Relaxed structures from a DFT study of gaseous CoMe; name: methylcobalt

They can include metastable forms and fragments. An ion may have rearranged or come apart. Learned potentials proposed many of the starting structures.

The neutral form of CoMe (1 C, 1 Co and 3 H atoms, triplet), relaxed in ωB97X-D3(BJ):
5
pbc="F F F"
Co -0.708 0.462 -1.548
C 0.068 -0.044 0.148
H 0.148 -1.133 0.201
H 1.062 0.4 0.239
H -0.57 0.315 0.96

The cation of CoMe (1 C, 1 Co and 3 H atoms, charge +1, quartet), relaxed in ωB97X-D3(BJ):
5
pbc="F F F"
Co -0.67 0.424 -1.531
C 0.075 -0.048 0.172
H 0.143 -1.138 0.197
H 1.059 0.425 0.229
H -0.608 0.337 0.934

The anion of CoMe (1 C, 1 Co and 3 H atoms, charge -1, quartet), relaxed in ωB97X-D3(BJ):
5
pbc="F F F"
Co -0.721 0.455 -1.646
C 0.066 -0.042 0.15
H 0.164 -1.133 0.247
H 1.064 0.403 0.278
H -0.574 0.317 0.97
